Relaxed structures from a DFT study of SiH3(NMe2) adsorbed on hydroxylated bixbyite In2O3(111), with 3.4 bridging OH per nm²

They can include metastable forms and reference structures, such as a clean host or a free molecule. Learned potentials proposed many of the starting structures, and made any amorphous part.

A slab (C2H21In48NO78Si), relaxed in r2SCAN+rVV10 with the first 49 atoms held:
151
Lattice="14.3236 0 0 -7.1618 12.4046 0 0 0 32" pbc="T T F"
H 4.276 0.312 5.001
H 11.913 3.546 5
H 5.291 8.563 5
H 0.086 6.326 5.257
H -1.729 9.163 5.256
H 1.632 9.319 5.257
O 4.125 0.157 5.938
O 12.12 3.493 5.937
O 5.232 8.755 5.94
O -0.043 6.332 6.211
O 1.694 9.202 6.211
O -1.659 9.272 6.21
O 3.449 5.996 6.622
O -3.696 6.417 6.621
O 0.241 12.394 6.621
O 8.838 3.029 6.812
O 5.363 3.233 6.812
O 7.277 6.14 6.812
O 10.528 0.131 6.859
O 2.008 3.218 6.858
O 8.942 9.053 6.859
In -1.904 5.331 7.169
In 3.492 8.091 7.17
In -1.595 11.385 7.169
In 3.666 1.933 7.328
In 7.031 1.986 7.265
In 10.812 2.209 7.328
In 9.084 5.096 7.264
In 5.364 5.319 7.264
In 7 8.26 7.328
In -0.003 8.269 7.389
In 1.7 5.216 7.525
In -3.497 8.32 7.525
In 1.79 11.269 7.525
In 0.347 2.245 7.673
In -5.394 10.978 7.673
In 5.04 11.583 7.672
O 1.87 0.644 7.817
O 12.826 1.298 7.816
O 6.782 10.46 7.818
O -0.257 4.351 8.133
O 3.517 10.007 8.134
O -3.268 10.448 8.133
O 5.279 0.783 8.196
O 11.002 4.181 8.196
O 5.197 7.437 8.195
O -1.653 7.294 8.305
O 1.667 7.327 8.305
O -0.021 10.185 8.306
O 7.336 2.233 9.33
O 5.464 4.938 9.32
O 8.726 5.19 9.336
O 3.482 2.353 9.517
O 7.448 8.212 9.525
O 10.547 1.833 9.553
O 1.943 4.891 9.685
O -3.916 8.267 9.681
O 1.962 11.643 9.716
O 0.302 2.028 9.841
O -5.562 11.145 9.84
O 5.248 11.648 9.854
In 12.553 1.352 10.144
In 2.064 0.875 10.154
In 5.405 1.306 10.187
In 10.501 4.033 10.207
In 5.57 7.077 10.206
In 6.883 10.188 10.164
In 0.012 4.152 10.304
In -3.589 10.331 10.297
In 7.164 4.119 10.359
In 3.821 4.229 10.447
In -2.065 7.386 10.447
In 3.56 10.321 10.355
In 8.767 1.177 10.531
In 1.796 6.943 10.465
In 8.901 6.977 10.46
In 0.275 10.47 10.464
O -1.62 9.53 10.737
O -0.288 6.262 10.767
O 1.898 9.02 10.837
O -1.918 3.397 10.927
O -3.259 12.388 10.939
O 5.197 9.05 10.95
O 6.871 0.086 11.1
O 10.839 5.913 11.132
O 3.775 6.406 11.102
O 5.606 3.042 11.378
O 8.887 3.264 11.384
O 6.999 6.02 11.373
O 1.665 1.003 12.294
O 12.715 0.969 12.283
O 7.212 10.479 12.291
O 0.284 3.966 12.483
O 3.333 4.071 12.45
O 9.028 7.473 12.461
O -3.893 10.192 12.458
O 9.1 0.75 12.636
O 3.583 10.672 12.563
O 0.313 10.274 12.707
O 1.5 6.957 12.814
O -1.872 7.626 12.771
In -0.344 6.053 12.943
In -1.795 9.687 12.913
In -1.654 3.101 13.084
In 2.041 9.068 13.105
In 5.373 9.417 13.119
In -3.703 12.351 13.096
In 7.171 0.038 13.238
In -7.109 12.401 13.199
In 3.524 6.045 13.301
In 10.658 6.345 13.322
In 10.997 0.227 13.4
In 5.22 3.176 13.447
In 7.282 6.293 13.448
In 1.902 2.948 13.471
In 8.95 2.964 13.458
In 8.759 9.29 13.451
O 3.85 8.089 13.681
O -1.985 5.085 13.788
O -1.853 11.603 13.785
O 7.035 2.12 13.898
O 10.912 2.337 13.944
O 8.956 5.048 13.892
O 5.485 5.225 13.898
O 3.677 1.843 14.043
O 6.935 8.303 14.046
O 5.596 11.447 14.339
O 0.049 1.954 14.392
O -5.446 11.417 14.387
O 2.216 4.771 14.72
O -4.079 8.137 14.684
H 1.054 11.582 15.001
H -0.529 8.345 15.172
H -0.533 10.135 15.242
H -0.085 1.963 15.345
H 5.485 11.419 15.295
H -5.379 11.545 15.339
N 1.385 9.255 15.37
O 10.325 0.004 15.537
H 3.511 10.214 15.513
H 2.505 4.67 15.632
H -4.214 7.994 15.625
C -0.057 9.229 15.622
H 9.896 0.845 15.74
H 1.604 7.186 15.774
Si 2.209 10.899 15.793
H 3.081 8.143 15.949
C 2.006 8.146 16.117
H -0.258 9.185 16.701
H 1.799 8.246 17.191
H 1.882 11.007 17.242

A slab (C2H21In48NO78Si), relaxed in r2SCAN+rVV10 with the first 49 atoms held:
151
Lattice="14.3236 0 0 -7.1618 12.4046 0 0 0 32" pbc="T T F"
H 4.276 0.312 5.001
H 11.913 3.546 5
H 5.291 8.563 5
H 0.086 6.326 5.257
H -1.729 9.163 5.256
H 1.632 9.319 5.257
O 4.125 0.157 5.938
O 12.12 3.493 5.937
O 5.232 8.755 5.94
O -0.043 6.332 6.211
O 1.694 9.202 6.211
O -1.659 9.272 6.21
O 3.449 5.996 6.622
O -3.696 6.417 6.621
O 0.241 12.394 6.621
O 8.838 3.029 6.812
O 5.363 3.233 6.812
O 7.277 6.14 6.812
O 10.528 0.131 6.859
O 2.008 3.218 6.858
O 8.942 9.053 6.859
In -1.904 5.331 7.169
In 3.492 8.091 7.17
In -1.595 11.385 7.169
In 3.666 1.933 7.328
In 7.031 1.986 7.265
In 10.812 2.209 7.328
In 9.084 5.096 7.264
In 5.364 5.319 7.264
In 7 8.26 7.328
In -0.003 8.269 7.389
In 1.7 5.216 7.525
In -3.497 8.32 7.525
In 1.79 11.269 7.525
In 0.347 2.245 7.673
In -5.394 10.978 7.673
In 5.04 11.583 7.672
O 1.87 0.644 7.817
O 12.826 1.298 7.816
O 6.782 10.46 7.818
O -0.257 4.351 8.133
O 3.517 10.007 8.134
O -3.268 10.448 8.133
O 5.279 0.783 8.196
O 11.002 4.181 8.196
O 5.197 7.437 8.195
O -1.653 7.294 8.305
O 1.667 7.327 8.305
O -0.021 10.185 8.306
O 7.331 2.207 9.363
O 5.469 4.957 9.357
O 8.73 5.195 9.363
O 3.495 2.369 9.528
O 10.542 1.82 9.563
O 7.459 8.206 9.564
O 1.947 4.907 9.698
O -3.881 8.275 9.727
O 1.931 11.636 9.722
O 0.3 2.034 9.844
O -5.56 11.152 9.838
O 5.239 11.642 9.858
In 2.063 0.881 10.136
In 12.56 1.348 10.132
In 6.882 10.191 10.149
In 5.407 1.326 10.184
In 10.496 4 10.194
In 5.581 7.073 10.212
In 0.007 4.149 10.305
In 3.55 10.334 10.326
In -3.564 10.354 10.283
In 7.181 4.125 10.384
In 0.176 10.49 10.363
In 3.814 4.243 10.461
In 1.78 6.956 10.458
In 8.92 6.992 10.526
In -2.036 7.383 10.463
In 8.778 1.167 10.553
O -0.266 6.267 10.819
O 3.923 0.004 10.932
O 1.741 9.098 10.938
O -1.923 3.384 10.954
O 5.166 9.04 10.957
O -1.599 9.523 10.974
O 10.846 5.883 11.105
O 6.856 0.01 11.152
O 3.752 6.469 11.153
O 5.638 3.034 11.416
O 8.899 3.235 11.43
O 7.042 6.048 11.42
O 12.688 0.934 12.282
O 1.658 1.018 12.284
O 7.181 10.47 12.294
O -4.058 10.277 12.372
O 0.306 3.95 12.483
O 3.355 4.089 12.476
O 3.595 10.647 12.539
O 9.147 7.448 12.614
O 9.036 0.691 12.693
O -1.905 7.497 12.84
O 1.512 7.004 12.907
In -0.301 6.001 13.002
In 2.185 9.044 13.036
In -1.639 3.023 13.098
In 5.408 9.399 13.116
In -3.715 12.37 13.066
In 10.701 6.119 13.245
In -2.248 9.493 13.164
In -7.119 12.401 13.184
In 7.057 0.149 13.254
In 10.968 0.174 13.4
In 3.529 6.056 13.355
In 1.911 2.936 13.468
In 8.959 2.915 13.508
In 5.21 3.211 13.471
In 7.31 6.273 13.502
In 8.713 9.333 13.472
O -1.836 11.466 13.728
O -1.946 4.977 13.838
O 3.874 8.12 13.844
O 8.977 4.996 13.941
O 5.488 5.253 13.944
O 3.698 1.824 14.044
O 7.009 2.139 13.984
O 10.908 2.243 14.011
O 6.957 8.291 14.077
O 0.825 10.349 14.056
O 5.567 11.412 14.35
O 0.035 1.938 14.398
O -5.48 11.473 14.4
O 2.202 4.76 14.729
O -3.782 8.81 14.667
H -0.12 1.95 15.35
H 5.5 11.406 15.31
H -5.442 11.639 15.348
H -3.682 9.071 15.588
Si 0.333 10.405 15.605
O 3.215 12.292 15.619
H 2.409 4.689 15.666
H 2.858 8.848 15.741
H 10.109 0.767 15.91
H -0.643 9.313 15.909
H -0.252 11.73 15.932
H 2.605 11.59 16.031
C 2.544 9.152 16.743
N 1.695 10.347 16.714
H 2.038 8.304 17.223
H 3.456 9.364 17.31
H 0.772 11.696 18.049
C 1.393 10.799 18.075
H 2.324 11.039 18.596
H 0.871 10.031 18.659
